Relaxed structures: amorphous Mg60Si40 oxide

A learned potential made each cell by melting and quenching, and set its density. DFT then relaxed only the atoms.

A cell of the glass (Mg20O46Si13), relaxed in r2SCAN:
79
Lattice="9.8773 0 0 0 9.8773 0 0 0 9.8773" pbc="T T T"
Si 4.431 0.65 0.051
Mg 2.248 7.747 0.068
Mg 1.653 1.231 0.229
O 5.413 1.964 0.271
O 5.383 9.256 0.253
O 1.993 3.202 0.401
Mg 5.867 5.375 0.667
O 8.856 6.065 0.699
O 4.143 4.565 0.884
Mg 0.513 4.706 1.052
Mg 8.329 0.232 1.246
O 3.265 0.533 1.17
O 6.521 7.078 1.386
O 0.339 0.893 1.642
O 6.695 3.87 1.576
O 3.578 7.175 1.566
Si 6.012 2.42 1.738
Si 8.099 6.935 1.881
Mg 5.059 8.28 2.015
O 1.264 7.891 2.144
O 7.14 1.379 2.286
O 8.443 8.472 2.271
O 1.856 5.253 2.424
O 9.63 3.347 2.493
Mg 3.234 3.82 2.521
Si 2.352 6.79 2.556
O 4.766 2.424 2.819
Si 0.422 1.932 2.887
Mg 7.987 4.179 2.972
Mg 3.497 0.909 3.062
O 8.132 6.048 3.24
Mg 0.117 8.893 3.338
O 1.98 2.231 3.403
O 4.612 9.303 3.632
O 9.59 1.017 4.051
O 2.804 6.911 4.132
Mg 7.7 1.365 4.283
O 3.884 4.413 4.39
O 7.169 3.345 4.543
Mg 5.11 2.74 4.829
Mg 7.972 6.853 4.993
O 9.73 7.822 4.998
Si 5.491 9.289 5.024
Si 3.079 5.63 5.066
O 6.552 8.109 5.063
O 6.102 0.902 5.203
Mg 2.059 3.033 5.328
O 1.81 4.955 5.81
O 3.581 1.967 5.855
Si 7.347 3.815 6.104
O 7.853 5.321 6.314
O 3.953 6.413 6.273
O 4.423 9.076 6.305
Si 0.382 8.056 6.481
O 2.014 8.481 6.484
O 8.327 2.658 6.72
O 5.83 3.664 6.721
Mg 2.531 0.671 6.909
O 1.105 2.208 6.891
Si 3.526 7.893 6.929
O 9.515 9.408 7.029
Mg 5.12 5.382 7.548
O 0.105 6.851 7.514
Mg 4.419 2.544 7.564
Si 9.644 2.642 7.692
Mg 1.305 5.282 7.672
O 3.58 4.213 8.214
O 9.703 4.117 8.368
Mg 8.453 5.749 8.4
O 3.656 1.003 8.536
O 3.613 7.666 8.477
Si 9.536 9.697 8.625
O 6.474 6.091 8.736
O 9.449 1.478 8.848
O 1.132 9.343 9.193
Mg 6.574 7.971 9.381
O 8.235 9.11 9.372
O 1.882 5.668 9.546
Si 2.944 4.412 9.712

A cell of the glass (Mg20O46Si13), relaxed in r2SCAN:
79
Lattice="9.8773 0 0 0 9.8773 0 0 0 9.8773" pbc="T T T"
O 5.637 7.812 0.243
Mg 0.389 2.919 0.301
Si 9.398 9.375 0.592
O 5.066 0.481 0.697
Si 3.657 1.129 1.025
O 5.087 5.5 1.113
O 8.361 3.612 1.276
O 8.037 8.875 1.325
O 3.735 2.681 1.401
Mg 5.48 3.631 1.521
Mg 6.178 9.154 1.705
O 0.992 3.902 1.916
O 0.453 9.156 1.97
O 2.837 0.439 2.231
O 2.526 7.636 2.173
Si 9.352 4.369 2.344
O 9.398 5.973 2.383
Mg 4.266 6.688 2.436
Si 1.936 9.049 2.673
Mg 2.688 3.448 2.826
Mg 1.544 6.046 2.829
Mg 8.831 7.781 2.803
O 3.265 5.229 3.24
O 6.219 3.461 3.339
O 5.31 8.112 3.316
O 6.435 0.469 3.406
O 9.16 3.677 3.84
Mg 7.526 1.956 3.932
O 1.692 9.115 4.247
Si 5.559 9.369 4.338
O 9.393 1.254 4.377
O 1.896 2.631 4.445
Si 0.3 2.622 4.718
O 9.084 7.702 4.724
O 1.223 5.92 4.784
Si 5.891 3.81 4.892
O 4.243 0.121 5.057
O 4.322 3.699 5.242
Mg 3.066 5.255 5.207
Mg 0.025 9.476 5.341
Mg 3.536 1.917 5.529
O 6.619 5.164 5.462
O 6.493 8.8 5.585
O 6.751 2.658 5.72
Si 0.2 6.798 5.668
Mg 2.877 8.68 5.729
O 4.086 6.938 5.991
O 0.032 3.092 6.25
Mg 6.164 6.858 6.196
Mg 8.158 4.134 6.328
O 1.029 7.952 6.502
O 8.649 0.107 6.842
O 9.337 5.816 6.768
Si 7.238 9.232 7.043
O 1.779 0.581 7.133
O 2.497 5.464 7.379
O 3.936 2.079 7.514
Si 3.622 6.583 7.551
O 7.348 7.715 7.601
Mg 9.43 1.669 7.746
Mg 0.832 4.477 7.664
O 6.193 0.255 7.887
Mg 6.046 2.263 7.962
O 8.018 3.092 8.085
Si 2.537 1.631 8.151
O 3.301 8.07 8.17
Mg 1.445 8.771 8.224
O 4.991 6.034 8.268
O 1.438 2.757 8.536
Mg 8.768 6.698 8.6
Mg 4.846 9.186 8.982
O 9.468 4.665 9.242
O 9.853 8.251 9.368
O 2.791 0.741 9.525
Si 7.829 4.037 9.5
O 7.263 5.674 9.465
O 6.317 3.319 9.696
Si 5.735 6.255 9.738
O 9.565 0.988 9.831

A cell of the glass (Mg20O48Si14), relaxed in r2SCAN:
82
Lattice="10.0184 0 0 0 10.0184 0 0 0 10.0184" pbc="T T T"
O 5.898 6.15 0.019
Si 6.028 7.773 0.175
O 4.331 3.88 0.397
Mg 2.431 4.352 0.369
O 6.296 2.041 0.496
Mg 2.891 8.703 0.512
O 7.568 8.088 0.578
O 8.281 4.508 0.886
O 9.577 1.823 1.111
O 4.87 8.297 1.145
Si 5.149 2.835 1.337
O 9.952 7.361 1.515
O 2.244 0.181 1.565
O 1.259 5.174 1.633
Mg 6.623 5.375 1.622
Mg 7.871 2.563 1.898
O 2.626 7.462 2.091
O 4.077 1.986 2.185
Si 1.255 6.702 2.247
Mg 8.383 8.185 2.327
Mg 0.555 0.718 2.391
O 6.063 3.697 2.409
Mg 9.394 5.222 2.464
Si 3.114 0.82 2.795
O 7.733 6.347 2.989
Mg 4.201 7.904 3.169
O 9.165 9.72 3.313
O 8.964 3.655 3.416
O 7.237 1.511 3.527
O 3.995 9.792 3.63
O 1.886 1.399 3.71
O 0.676 6.44 3.766
O 6.019 7.973 4.019
Mg 6.395 3.208 4.331
Si 8.314 0.631 4.357
Si 6.918 6.703 4.369
O 5.904 5.367 4.589
Mg 5.53 0.069 4.802
O 3.578 6.547 4.87
O 9.399 1.731 5.04
Si 9.188 3.392 4.989
Mg 1.79 5.615 5.106
O 5.094 2.072 5.273
O 7.506 9.77 5.404
Mg 1.297 1.157 5.526
Si 4.591 5.563 5.625
O 7.804 3.74 5.747
O 0.461 4.069 5.724
O 7.902 6.82 5.671
O 3.656 4.192 5.769
Mg 9.638 7.802 6.189
Si 4.057 2.665 6.339
O 0.256 9.759 6.426
O 5.049 9.495 6.624
O 2.671 1.887 6.673
O 1.115 6.593 6.797
Mg 7.356 5.282 6.89
O 5.391 5.673 7.027
Mg 6.977 9.134 7.178
Mg 0.599 4.677 7.613
Si 9.345 0.037 7.746
O 3.486 7.521 7.694
O 7.926 0.843 7.848
O 4.721 2.739 7.86
Si 4.384 8.857 7.922
O 8.815 8.501 7.955
Si 2.075 6.851 8.133
Mg 6.557 2.077 8.537
O 7.055 4.013 8.547
O 8.991 5.704 8.501
Mg 3.099 1.626 8.626
O 2.284 5.284 8.612
O 5.81 8.393 8.665
O 0.331 0.707 8.847
Mg 5.116 4.756 8.788
O 9.579 3.293 8.889
O 3.586 9.819 8.925
Si 8.417 4.414 9.308
O 1.408 7.748 9.276
Mg 9.387 7.508 9.604
Si 0.321 2.067 9.74
O 1.84 2.58 9.774

A cell of the glass (Mg20O46Si13), relaxed in r2SCAN:
79
Lattice="9.8773 0 0 0 9.8773 0 0 0 9.8773" pbc="T T T"
Si 8.552 8.097 0.038
O 1.389 5.041 0.118
Si 4.222 1.976 0.188
O 2.547 8.013 0.212
O 0.984 0.205 0.327
O 7.017 3.602 0.479
Si 9.796 4.426 0.493
Mg 7.002 5.566 0.693
O 2.741 2.078 0.774
Mg 2.598 6.218 1.026
O 0.051 2.954 1.23
O 8.911 5.43 1.367
Mg 9.157 0.282 1.451
O 5.242 2.034 1.533
O 8.957 8.198 1.602
O 5.277 8.683 1.587
Si 6.756 2.671 1.726
O 7.612 1.311 2.043
Mg 2.202 0.858 2.169
O 6.335 6.293 2.39
Mg 9.575 6.636 2.719
Mg 5.766 0.369 2.807
Si 5.521 7.627 2.783
O 1.66 6.461 2.88
O 0.417 0.79 3.029
Mg 9.063 2.598 2.97
O 7.173 3.476 3.108
O 4.08 7.103 3.332
O 3.62 0.739 3.517
Mg 6.848 5.239 3.892
O 6.285 8.512 3.916
Si 2.738 6.581 4.082
O 8.821 5.592 4.247
Si 0.071 0.584 4.625
O 5.842 1.397 4.596
O 3.099 5.1 4.682
O 8.802 1.771 4.832
Si 4.263 1.299 4.873
O 9.473 8.947 5.009
Mg 7.05 2.787 5.153
O 5.655 4.391 5.247
O 2.372 7.563 5.318
Mg 7.579 8.486 5.35
O 1.242 1.12 5.555
O 3.668 2.709 5.55
Si 4.104 4.302 5.671
Si 8.786 5.536 5.886
O 4.048 0.357 6.213
O 7.623 6.657 6.173
O 8.372 3.982 6.298
Mg 0.719 7.945 6.371
Mg 9.858 2.498 6.557
O 0.304 5.976 6.608
Mg 3.494 8.393 6.655
Mg 2.497 1.393 6.963
O 7.408 9.288 7.118
O 3.771 4.885 7.199
Mg 5.506 0.221 7.602
O 1.576 2.901 7.722
O 1.903 9.076 7.724
Mg 6.533 6.976 7.755
O 4.97 8.131 7.831
O 9.465 1.2 7.949
O 6.892 1.715 7.932
Mg 1.165 4.79 8.014
Si 8.03 0.549 8.106
O 6.171 5.079 8.269
Mg 7.451 3.58 8.367
Si 4.627 4.779 8.649
O 9.252 4.152 8.861
O 4.5 3.204 9.048
O 0.041 7.893 9.004
O 4.436 0.593 9.247
Si 1.408 8.804 9.277
Mg 1.003 2.098 9.463
O 7.385 7.128 9.484
O 8.062 9.672 9.6
Mg 4.447 8.432 9.716
O 4.207 5.794 9.819

A cell of the glass (Mg20O46Si13), relaxed in r2SCAN:
79
Lattice="9.8773 0 0 0 9.8773 0 0 0 9.8773" pbc="T T T"
O 4.266 3.031 0.039
O 1.548 3.58 0.122
O 3.007 6.264 0.372
Mg 7.517 3.778 0.841
Mg 3.163 4.441 0.826
Si 9.386 5.889 0.896
O 9.083 2.532 1.033
O 0.646 9.791 0.984
O 5.586 8.232 1.123
O 7.82 5.797 1.236
O 0.359 7.207 1.228
Si 5.965 9.814 1.292
Si 0.61 3.217 1.372
Mg 3.875 7.448 1.679
O 4.665 0.656 2.002
Mg 4.73 2.577 2.018
O 0.206 4.76 1.976
Si 0.922 8.553 1.977
Mg 9.055 0.856 2.119
O 7.278 0.008 2.245
Mg 6.658 7.024 2.282
O 6.57 3.2 2.394
O 1.367 2.302 2.523
O 2.439 8.497 2.537
O 3.649 4.126 2.698
O 4.934 6.325 2.949
O 9.726 8.833 3.201
Mg 3.674 9.861 3.567
O 8.571 1.833 3.808
Si 7.334 2.912 3.812
Si 4.132 5.214 3.836
O 7.763 7.075 3.91
Mg 9.819 5.034 4.111
Si 1.73 2.318 4.164
Mg 7.086 0.287 4.292
O 3.309 1.859 4.37
Si 9.045 7.911 4.398
O 5.356 9.236 4.407
O 7.996 4.254 4.473
O 6.316 2.049 4.728
O 1.081 3.658 4.74
O 3.004 5.852 4.799
O 0.259 6.847 4.91
O 5.093 4.502 5.008
O 1.012 1.184 5.092
Mg 6.832 5.711 5.237
O 8.544 9.042 5.47
Mg 4.744 2.629 5.57
O 3.188 8.753 5.671
Mg 9.426 2.447 5.772
O 5.407 6.986 5.843
Mg 1.971 7.148 5.762
Si 4.855 8.509 5.754
Mg 2.117 0.384 6.439
Mg 4.105 5.499 6.626
O 8.404 1.185 7.051
O 7.552 5.734 7.149
O 5.429 9.157 7.109
Si 8.871 9.492 7.109
O 9.604 3.949 7.158
O 0.619 9.44 7.412
O 5.134 2.181 7.486
O 3.164 3.854 7.543
O 2.281 6.403 7.618
Mg 6.491 7.404 7.718
Si 8.43 4.685 8.002
Mg 1.361 4.562 8.141
O 8.051 8.531 8.051
Mg 6.938 1.772 8.24
O 2.901 1.24 8.263
O 4.768 6.52 8.322
Si 3.844 2.64 8.384
Mg 4.558 9.866 8.626
O 7.476 3.633 8.794
Si 3.297 6.967 8.805
O 3.117 8.565 9.094
Mg 1.543 9.783 9.138
O 9.479 5.429 9.193
O 6.119 0.645 9.706

A cell of the glass (Mg20O48Si14), relaxed in r2SCAN:
82
Lattice="10.0184 0 0 0 10.0184 0 0 0 10.0184" pbc="T T T"
O 5.477 6.344 0.139
Mg 2.84 0.041 0.267
Si 5.655 7.916 0.386
O 7.639 3.231 0.736
Si 6.305 2.3 0.943
O 9.447 5.095 1.044
Mg 0 6.951 1.04
O 2.912 4.349 1.175
Mg 4.725 5.133 1.494
O 5.253 3.226 1.785
Si 8.359 4.228 1.827
Mg 8.391 0.083 1.876
O 6.65 1 1.862
O 5.873 8.271 1.933
O 3.339 0.523 2.077
Mg 3.309 2.658 2.274
O 7.231 5.111 2.575
O 8.943 8.052 2.644
Mg 5.162 10.001 2.653
O 9.925 0.797 2.752
Mg 7.11 7.006 2.912
O 9.035 3.321 2.98
O 1.63 2.564 3.285
Mg 1.88 0.388 3.413
O 4.8 5.656 3.366
Si 0.048 2.222 3.499
Mg 5.798 3.909 3.768
O 4.199 2.709 4.191
Si 9.534 8.277 4.226
O 1.03 8.828 4.291
O 5.528 0.348 4.546
Si 4.924 6.53 4.728
O 6.352 7.336 4.665
O 9.518 6.733 4.852
O 2.984 0.614 5.129
Si 4.412 1.39 5.115
O 0.035 2.072 5.119
O 3.658 7.464 5.067
O 8.509 9.25 5.057
Mg 1.896 3.036 5.247
O 7.011 3.541 5.282
O 1.588 4.976 5.499
Mg 6.55 9.049 5.608
Mg 2.404 8.791 5.738
O 5.013 5.478 5.985
Si 0.412 5.967 6.011
Mg 9.12 0.804 6.196
Mg 7.429 5.284 6.342
Mg 3.089 5.963 6.433
O 5.057 2.046 6.539
Si 6.587 2.774 6.642
O 1.317 7.132 6.759
O 9.368 5.238 7.002
O 7.531 1.514 7.064
O 2.401 2.621 7.055
O 5.611 9.326 7.383
O 7.108 6.871 7.51
O 6.465 3.97 7.742
O 2.846 9.303 7.701
O 3.962 7.092 7.906
O 8.876 9.084 7.929
Si 4.292 8.67 8.011
O 0.386 1.154 8.117
Mg 5.333 5.632 8.159
Mg 4.252 2.629 8.32
Si 1.621 2.256 8.374
Mg 1.841 7.679 8.529
Si 7.992 7.74 8.503
Mg 6.893 0.476 8.669
O 3.62 4.541 8.668
Mg 9.661 5.089 9.007
O 1.115 3.676 9.123
Si 9.798 9.955 9.074
O 2.728 1.723 9.42
O 9.067 6.96 9.361
O 5.699 1.799 9.537
O 6.948 8.501 9.561
Si 2.378 4.689 9.725
O 1.582 6.127 9.7
O 4.412 8.83 9.74
O 0.982 9.095 9.784
O 8.65 0.483 10.013
